Relaxed structures from a DFT study of interstitial H in amorphous In-Ga-Sn oxide (In:Ga:Sn = 4:1:1)

They can include metastable forms and reference structures, such as a clean host or a free molecule. Learned potentials proposed many of the starting structures, and made any amorphous part.

A periodic cell (Ga10HIn40O95Sn10, charge -1), relaxed in HSE06:
156
Lattice="12.4992 0 0 0 12.4992 0 0 0 12.4992" pbc="T T T"
In 5.921 10.052 0.076
Sn 3.731 0.189 0.315
O 7.353 4.988 0.255
O 12.15 7.3 0.296
O 7.661 11.046 0.565
In 7.357 0.801 0.735
In 3.861 6.672 0.819
In 10.184 7.878 0.774
O 2.726 11.023 0.807
O 10.313 11.164 0.924
O 4.694 4.745 1.138
O 2.363 8.284 1.344
In 12.293 10.888 1.276
O 1.436 3.304 1.369
O 5.416 0.114 1.454
O 11.168 2.161 1.597
O 7.089 7.409 1.696
Sn 0.557 1.432 1.813
In 3.848 3 1.824
In 10.508 4.274 1.762
O 9.626 6.174 1.839
O 2.69 1.125 2.001
O 8.752 3.201 1.992
In 7.056 4.365 2.15
In 0.699 7.26 2.159
O 5.2 9.808 2.198
Sn 8.836 10.892 2.252
O 9.242 8.873 2.369
O 11.99 9.097 2.369
O 8.378 0.368 2.481
O 12.227 5.136 2.612
O 2.162 5.762 2.637
In 3.073 9.916 2.557
O 5.79 2.88 2.786
O 0.31 12.139 2.791
O 4.536 7.086 2.857
Ga 5.937 8.25 2.872
Ga 8.512 7.074 3.099
Ga 1.277 4.092 3.182
In 9.478 1.876 3.377
In 5.563 11.783 3.396
O 0.751 2.246 3.734
O 3.074 3.505 3.741
O 7.326 10.687 3.663
O 3.456 11.698 3.749
O 7.74 5.419 3.895
O 10.118 10.877 3.926
In 3.65 5.604 4.065
Sn 10.951 8.942 4.119
In 2.587 1.165 4.228
O 0.141 7.404 4.23
O 10.493 3.81 4.297
O 9.972 7.208 4.306
O 7.056 7.907 4.292
O 2.566 9.218 4.376
O 10.835 1.039 4.645
In 11.515 5.714 4.573
O 5.534 0.832 4.73
In 6.015 2.845 4.861
In 11.948 11.852 4.907
O 8.126 2.557 4.976
O 5.338 4.898 5.047
O 0.664 4.407 5.221
Ga 6.458 6.378 5.212
O 12.332 9.8 5.376
In 8.403 10.819 5.404
In 11.9 2.626 5.509
In 8.948 4.547 5.57
O 1.355 12.444 5.614
In 1.504 8.01 5.662
In 2.772 10.889 5.676
O 2.656 6.172 5.928
O 9.749 9.291 5.933
O 4.95 10.971 5.88
O 3.392 1.502 6.142
O 5.155 7.391 6.251
O 10.655 5.519 6.437
O 7.819 6.218 6.498
O 7.658 12.383 6.519
Sn 5.086 0.382 6.667
Ga 1.57 4.573 6.835
In 8.544 1.764 6.944
O 5.928 2.215 6.99
In 8.487 8.052 7.031
O 2.821 9.191 7.009
In 5.127 9.277 7.038
O 7.265 9.728 7.029
O 11.161 11.635 7.06
O 10.704 2.031 7.152
O 1.022 2.673 7.315
Ga 4.127 6.189 7.276
O 8.22 3.754 7.363
O 0.294 7.815 7.39
In 11.424 9.611 7.45
Ga 2.186 1.071 7.582
O 3.316 11.957 7.732
O 5.604 5.181 7.833
O 3.096 4.63 7.897
In 11.266 6.359 8.203
In 4.847 3.336 8.395
O 0.47 4.998 8.355
O 10.008 8.253 8.418
In 7.511 11.349 8.427
Sn 11.298 0.575 8.473
Sn 7.512 5.309 8.454
O 9.179 0.332 8.589
O 5.726 12.376 8.602
O 0.813 0.357 8.686
In 1.857 8.781 8.772
O 3.421 1.857 8.884
O 3.659 7.102 8.918
Ga 0.345 3.245 9.031
O 7.181 7.344 8.974
O 9.376 5.604 9.082
O 5.077 9.723 9.078
O 12.437 9.631 9.328
H 8.899 0.775 9.41
Sn 4.115 11.53 9.586
O 11.549 2.235 9.784
O 6.823 4.08 9.905
In 2.718 5.47 9.939
O 8.407 10.42 9.961
O 2.497 10.429 10.059
In 5.354 7.91 10.172
In 8.719 8.341 10.189
O 4.133 3.913 10.348
O 11.553 6.581 10.257
O 11.219 12.095 10.286
Sn 7.836 2.333 10.422
O 1.501 3.517 10.521
O 1.609 7.858 10.612
In 0.792 11.836 10.604
Ga 3.018 2.316 10.658
O 2.691 0.38 10.96
In 10.005 5.217 11.014
Sn 12.169 8.355 10.963
O 9.38 3.287 11.257
In 9.63 11.245 11.437
O 4.953 11.594 11.45
O 6.979 8.545 11.522
O 10.337 9.116 11.489
O 5.422 6.354 11.586
O 8.947 6.876 11.728
O 9.033 0.726 11.826
In 5.643 4.207 11.771
In 10.863 1.869 11.883
O 6.606 2.276 12.03
O 2.472 5.764 11.984
O 4.384 8.663 12.035
In 2.464 9.348 11.957
O 0.451 10.106 11.973
O 3.863 2.159 12.349
O 11.423 4.302 12.312
In 0.883 4.628 12.394
Ga 7.148 6.804 12.433
O 0.15 0.587 12.489
